Relaxed crystal structures

Ba2BiMgO6 (Fm-3m), relaxed in r2SCAN:
{"group": "Fm-3m", "cell": {"a": 8.344}, "sites": [["Ba", "8c", 0.25, 0.25, 0.25], ["Mg", "4b", 0.5, 0.5, 0.5], ["Bi", "4a", 0, 0, 0], ["O", "24e", 0.2503, 0, 0]]}

RbKBi2O6 (Fm-3m), relaxed in r2SCAN:
{"group": "Fm-3m", "cell": {"a": 8.444}, "sites": [["K", "4a", 0, 0, 0], ["Rb", "4b", 0.5, 0.5, 0.5], ["Bi", "8c", 0.25, 0.25, 0.25], ["O", "24d", 0, 0.25, 0.25]]}

KBiO3 (R-3c), relaxed in r2SCAN:
{"group": "R-3c", "cell": {"a": 5.934, "c": 14.34}, "sites": [["K", "6a", 0, 0, 0.25], ["Bi", "6b", 0, 0, 0], ["O", "18e", 0.4532, 0, 0.25]]}

RbKBi2O6 (P4/mmm), relaxed in r2SCAN:
{"group": "P4/mmm", "cell": {"a": 4.221, "c": 8.44}, "sites": [["K", "1c", 0.5, 0.5, 0], ["Rb", "1d", 0.5, 0.5, 0.5], ["Bi", "2g", 0, 0, 0.2486], ["O", "1a", 0, 0, 0], ["O", "1b", 0, 0, 0.5], ["O", "4i", 0, 0.5, 0.2435]]}

Rb6BaBi7O21 (R-3), relaxed in r2SCAN:
{"group": "R-3", "cell": {"a": 15.877, "c": 7.351}, "sites": [["Ba", "3a", 0, 0, 0], ["Rb", "18f", 0.2384, 0.1906, 0.3348], ["Bi", "3b", 0, 0, 0.5], ["Bi", "18f", 0.0479, 0.2393, 0.1667], ["O", "18f", 0.0228, 0.1159, 0.3242], ["O", "18f", 0.2062, 0.0682, -0.0016], ["O", "18f", 0.2606, 0.3105, 0.672], ["O", "9e", 0.5, 0, 0]]}

Rb2KBi3O9 (P4/mmm), relaxed in r2SCAN:
{"group": "P4/mmm", "cell": {"a": 4.222, "c": 12.667}, "sites": [["K", "1c", 0.5, 0.5, 0], ["Rb", "2h", 0.5, 0.5, 0.3319], ["Bi", "2g", 0, 0, 0.1655], ["Bi", "1b", 0, 0, 0.5], ["O", "1a", 0, 0, 0], ["O", "2g", 0, 0, 0.3325], ["O", "4i", 0, 0.5, 0.1609], ["O", "2e", 0, 0.5, 0.5]]}

Rb3KBi4O12 (P4/mmm), relaxed in r2SCAN:
{"group": "P4/mmm", "cell": {"a": 4.227, "c": 16.907}, "sites": [["K", "1c", 0.5, 0.5, 0], ["Rb", "2h", 0.5, 0.5, 0.2486], ["Rb", "1d", 0.5, 0.5, 0.5], ["Bi", "2g", 0, 0, 0.124], ["Bi", "2g", 0, 0, 0.3747], ["O", "1a", 0, 0, 0], ["O", "2g", 0, 0, 0.249], ["O", "1b", 0, 0, 0.5], ["O", "4i", 0, 0.5, 0.1206], ["O", "4i", 0, 0.5, 0.3741]]}

Ba2BiHgO6 (R-3), relaxed in r2SCAN:
{"group": "R-3", "cell": {"a": 6.095, "c": 14.686}, "sites": [["Ba", "6c", 0, 0, 0.2502], ["Hg", "3b", 0, 0, 0.5], ["Bi", "3a", 0, 0, 0], ["O", "18f", 0.2088, 0.3227, 0.0815]]}

Ba2BiHgO6 (I4/m), relaxed in r2SCAN:
{"group": "I4/m", "cell": {"a": 5.911, "c": 9.066}, "sites": [["Ba", "4d", 0, 0.5, 0.25], ["Bi", "2a", 0, 0, 0], ["Hg", "2b", 0, 0, 0.5], ["O", "4e", 0, 0, 0.2273], ["O", "8h", 0.1988, 0.3012, 0]]}

Ba4Bi2HgZnO12 (R-3), relaxed in r2SCAN:
{"group": "R-3", "cell": {"a": 5.954, "c": 29.157}, "sites": [["Ba", "6c", 0, 0, 0.1264], ["Ba", "6c", 0, 0, 0.3768], ["Hg", "3a", 0, 0, 0], ["Zn", "3b", 0, 0, 0.5], ["Bi", "6c", 0, 0, 0.2469], ["O", "18f", 0.8104, 0.6593, 0.0421], ["O", "18f", 0.8153, 0.6693, 0.5413]]}

Ba2BiCdO6 (Fm-3m), relaxed in r2SCAN:
{"group": "Fm-3m", "cell": {"a": 8.513}, "sites": [["Ba", "8c", 0.25, 0.25, 0.25], ["Cd", "4b", 0.5, 0.5, 0.5], ["Bi", "4a", 0, 0, 0], ["O", "24e", 0.2441, 0, 0]]}

Ba2BiCdO6 (I4/m), relaxed in r2SCAN:
{"group": "I4/m", "cell": {"a": 5.995, "c": 8.593}, "sites": [["Ba", "4d", 0, 0.5, 0.25], ["Bi", "2a", 0, 0, 0], ["Cd", "2b", 0, 0, 0.5], ["O", "4e", 0, 0, 0.2428], ["O", "8h", 0.2107, 0.2772, 0]]}

Ba2BiCdO6 (P1), relaxed in r2SCAN:
{"group": "P1", "cell": {"a": 6.113, "b": 6.122, "c": 8.603, "alpha": 86.86, "beta": 88.48, "gamma": 89.12}, "sites": [["Ba", "1a", 0.984, 0.531, 0.258], ["Ba", "1a", 0.4732, 1.0114, 0.244], ["Ba", "1a", -0.0153, 0.4997, 0.7151], ["Ba", "1a", 0.4867, 0.0036, 0.7193], ["Bi", "1a", -0.0338, -0.0211, -0.0331], ["Bi", "1a", 0.4864, 0.5138, 0.4857], ["Cd", "1a", 0.489, 0.5081, -0.0114], ["Cd", "1a", -0.0091, 0.0204, 0.4913], ["O", "1a", 0.1553, 0.2358, 0.0823], ["O", "1a", 0.0218, 0.0983, 0.2081], ["O", "1a", 0.6929, 0.1791, -0.0329], ["O", "1a", 0.7848, 0.7061, -0.0501], ["O", "1a", 0.239, 0.7906, 0.0178], ["O", "1a", 0.0561, 0.0576, 0.7438], ["O", "1a", 0.7157, 0.7745, 0.4964], ["O", "1a", 0.2242, 0.7431, 0.4663], ["O", "1a", 0.269, 0.2587, 0.466], ["O", "1a", 0.7483, 0.2892, 0.5081], ["O", "1a", 0.431, 0.4998, 0.7334], ["O", "1a", 0.5372, 0.5347, 0.2414]]}

Ba2BiCdO6 (R-3), relaxed in r2SCAN:
{"group": "R-3", "cell": {"a": 6.049, "c": 14.632}, "sites": [["Ba", "6c", 0, 0, 0.2504], ["Cd", "3b", 0, 0, 0.5], ["Bi", "3a", 0, 0, 0], ["O", "18f", 0.2013, 0.3243, 0.0813]]}

Ba2BiCdO6 (Cm), relaxed in r2SCAN:
{"group": "Cm", "cell": {"a": 8.699, "b": 8.573, "c": 8.81, "beta": 91.58}, "sites": [["Ba", "4b", 0, 0.2461, 0], ["Ba", "4b", 0.0054, 0.2528, 0.4553], ["Bi", "2a", 0.262, 0, 0.7183], ["Bi", "2a", 0.7486, 0, 0.2364], ["Cd", "2a", 0.2544, 0, 0.227], ["Cd", "2a", 0.799, 0, 0.7012], ["O", "2a", 0.0374, 0, 0.6475], ["O", "2a", 0.2205, 0, 0.9528], ["O", "2a", 0.3167, 0, 0.486], ["O", "2a", 0.5127, 0, 0.1941], ["O", "2a", 0.6376, 0, 0.8831], ["O", "2a", 0.7124, 0, 0.4695], ["O", "2a", 0.7786, 0, 0.9825], ["O", "2a", 0.9898, 0, 0.2384], ["O", "4b", 0.2552, 0.2577, 0.2276], ["O", "4b", 0.3473, 0.2247, 0.7279]]}
